Relaxed surfaces of Dy2O3 (R-3m)

Miller indices refer to the conventional cell with roughly a = 3.6 Å, c = 176.1 Å. A slab's termination, or an adsorbate's site, needn't be the most stable one. Unless it was free, the lattice is the bulk crystal's, which may come from another functional.

A (0001) slab (20 Dy and 30 O atoms), relaxed in r2SCAN with the first 40 atoms held:
50
Lattice="3.6396 0 0 -1.8198 3.152 0 0 0 72.1977" pbc="T T F"
O 0 0 13.513
Dy 0 2.101 14.131
O 1.82 1.051 15.585
Dy 0 0 17.038
O 0 2.101 17.656
O 0 0 19.351
Dy 0 2.101 19.968
O 1.82 1.051 21.422
Dy 0 0 22.876
O 0 2.101 23.493
O 0 0 25.188
Dy 0 2.101 25.805
O 1.82 1.051 27.259
Dy 0 0 28.713
O 0 2.101 29.33
O 0 0 31.025
Dy 0 2.101 31.643
O 1.82 1.051 33.096
Dy 0 0 34.55
O 0 2.101 35.168
O 0 0 36.863
Dy 0 2.101 37.48
O 1.82 1.051 38.934
Dy 0 0 40.388
O 0 2.101 41.005
O 0 0 42.7
Dy 0 2.101 43.317
O 1.82 1.051 44.771
Dy 0 0 46.225
O 0 2.101 46.843
O 0 0 48.537
Dy 0 2.101 49.155
O 1.82 1.051 50.605
Dy 0 0 52.058
O 0 2.101 52.686
O 0 0 54.532
Dy 1.82 1.051 55.142
O 0 2.101 56.614
Dy 0 0 58.064
O 1.82 1.051 58.683
O 0 0 7.641
Dy 0 2.101 8.289
O 1.82 1.051 9.752
Dy 0 0 11.201
O 0 2.101 11.819
O 0 0 60.376
Dy 1.82 1.051 60.995
O 0 2.101 62.443
Dy 0 0 63.908
O 1.82 1.051 64.556

A (1 0 -1 22) slab (80 Dy and 120 O atoms), relaxed in r2SCAN with the first 112 atoms held:
200
Lattice="3.6396 0 0 0 63.0907 0 0 0 30.5022" pbc="T T F"
Dy 0 13.99 11.971
O 0 59.69 12.043
Dy 1.82 39.348 12.148
O 0 30.61 12.201
Dy 0 36.237 12.244
O 1.82 44.975 12.191
Dy 0 1.448 12.392
O 0 7.075 12.435
O 1.82 55.801 12.445
Dy 1.82 61.427 12.488
O 0 41.086 12.593
Dy 0 23.695 12.666
O 1.82 26.365 12.744
O 1.82 3.185 12.837
Dy 1.82 20.591 12.759
Dy 0 45.935 12.943
O 1.82 37.197 12.996
Dy 1.82 42.824 13.038
O 0 51.561 12.985
Dy 1.82 8.034 13.186
O 1.82 13.807 13.172
O 0 62.387 13.24
Dy 0 4.923 13.282
O 0 16.129 13.387
O 1.82 47.672 13.388
Dy 0 27.334 13.491
O 0 32.957 13.536
O 0 9.768 13.633
O 1.82 18.44 13.606
Dy 1.82 52.521 13.737
O 0 43.783 13.79
Dy 0 49.41 13.833
O 1.82 58.147 13.78
O 1.82 29.072 13.936
O 1.82 5.883 14.034
O 0 20.4 13.963
Dy 1.82 11.506 14.078
O 1.82 22.711 14.183
O 0 54.258 14.182
Dy 1.82 33.917 14.287
O 1.82 39.544 14.33
O 0 25.033 14.398
Dy 0 30.805 14.383
Dy 0 59.107 14.531
O 0 1.643 14.574
O 1.82 50.369 14.584
Dy 1.82 55.996 14.627
O 0 35.654 14.732
O 0 12.474 14.826
Dy 0 18.249 14.81
Dy 1.82 15.144 14.904
O 1.82 60.844 14.976
O 1.82 31.765 15.134
Dy 0 40.503 15.081
O 0 46.13 15.124
Dy 1.82 37.392 15.177
Dy 1.82 2.602 15.325
O 1.82 8.229 15.368
O 0 56.955 15.378
Dy 0 62.582 15.421
O 1.82 42.241 15.526
Dy 1.82 24.85 15.599
Dy 0 21.746 15.692
O 0 27.52 15.676
O 0 4.34 15.77
O 0 38.352 15.928
Dy 1.82 47.089 15.875
O 1.82 52.716 15.918
Dy 0 43.978 15.971
Dy 0 9.189 16.119
O 0 14.962 16.105
O 1.82 0.451 16.172
Dy 1.82 6.078 16.215
O 1.82 17.284 16.319
O 0 48.827 16.32
Dy 1.82 28.489 16.424
O 0 19.594 16.539
O 1.82 34.112 16.468
O 1.82 10.923 16.566
O 1.82 44.938 16.723
Dy 0 53.675 16.67
O 0 59.302 16.712
Dy 1.82 50.565 16.765
O 1.82 21.555 16.896
O 0 30.227 16.869
O 0 7.037 16.966
Dy 0 12.66 17.011
O 0 23.866 17.115
O 1.82 55.413 17.115
Dy 0 35.071 17.22
O 1.82 26.187 17.33
Dy 1.82 31.96 17.316
O 0 40.698 17.263
O 1.82 2.798 17.507
O 0 51.524 17.517
Dy 1.82 60.262 17.464
Dy 0 57.151 17.56
Dy 1.82 19.404 17.743
O 1.82 36.809 17.665
O 1.82 13.629 17.759
Dy 0 16.299 17.836
O 0 61.999 17.909
Dy 1.82 41.658 18.014
O 0 32.92 18.067
Dy 0 38.547 18.11
O 1.82 47.285 18.057
Dy 0 3.757 18.258
O 0 9.384 18.301
O 1.82 58.11 18.311
Dy 1.82 0.646 18.354
Dy 0 26.005 18.531
O 0 43.396 18.459
O 0 30.6 7.597
Dy 1.82 31.507 8.37
O 1.82 37.148 8.432
O 1.82 27.128 8.527
Dy 0 28.468 8.569
O 0 21.815 8.844
O 0 33.513 9.003
Dy 0 38.094 9.215
O 0 43.723 9.24
O 1.82 29.57 9.317
Dy 1.82 35.078 9.33
Dy 1.82 22.937 9.598
O 0 24.786 9.789
O 1.82 40.035 9.783
Dy 0 19.849 9.931
Dy 1.82 44.685 10.02
O 1.82 50.306 10.035
O 0 36.053 10.103
Dy 0 41.656 10.132
O 0 17.61 10.527
Dy 1.82 26.078 10.461
O 1.82 31.825 10.577
O 0 46.607 10.563
Dy 0 51.269 10.814
O 0 56.875 10.784
O 1.82 19.525 10.877
O 1.82 42.619 10.894
Dy 1.82 48.24 10.929
O 1.82 14.903 10.969
O 0 27.926 10.988
Dy 0 32.76 11.292
O 1.82 53.191 11.35
Dy 0 10.112 11.449
Dy 1.82 29.62 11.429
O 0 38.371 11.386
O 0 21.602 11.517
O 1.82 23.909 11.5
O 1.82 0.448 11.625
Dy 1.82 17.116 11.628
Dy 1.82 57.852 11.575
O 1.82 11.145 11.712
O 0 49.201 11.686
Dy 0 54.831 11.694
O 1.82 34.537 11.818
O 1.82 5.457 18.684
O 1.82 28.85 18.79
Dy 0 48.254 18.808
O 0 53.885 18.817
Dy 1.82 22.879 18.874
O 1.82 39.546 18.877
Dy 1.82 45.233 18.927
O 1.82 16.085 19.002
O 0 18.393 18.985
O 0 1.623 19.116
Dy 1.82 10.375 19.073
Dy 0 29.883 19.053
Dy 0 7.235 19.21
O 1.82 49.894 19.152
O 0 12.068 19.514
O 1.82 25.092 19.533
O 1.82 20.47 19.625
Dy 1.82 54.845 19.574
O 1.82 60.466 19.608
O 0 46.211 19.718
Dy 0 51.817 19.688
O 1.82 8.17 19.925
O 0 56.478 19.939
Dy 1.82 13.917 20.042
O 0 22.385 19.975
O 0 3.941 20.399
Dy 0 61.429 20.37
O 1.82 52.779 20.468
Dy 1.82 58.401 20.482
Dy 0 20.146 20.571
O 0 15.209 20.713
O 1.82 63.05 20.719
Dy 1.82 17.058 20.905
Dy 1.82 4.917 21.172
O 1.82 10.425 21.186
Dy 0 1.9 21.287
O 0 59.362 21.262
O 0 6.481 21.499
O 0 18.179 21.658
Dy 0 11.527 21.933
O 1.82 12.866 21.975
O 1.82 2.847 22.071
Dy 1.82 8.487 22.132
O 0 9.394 22.906
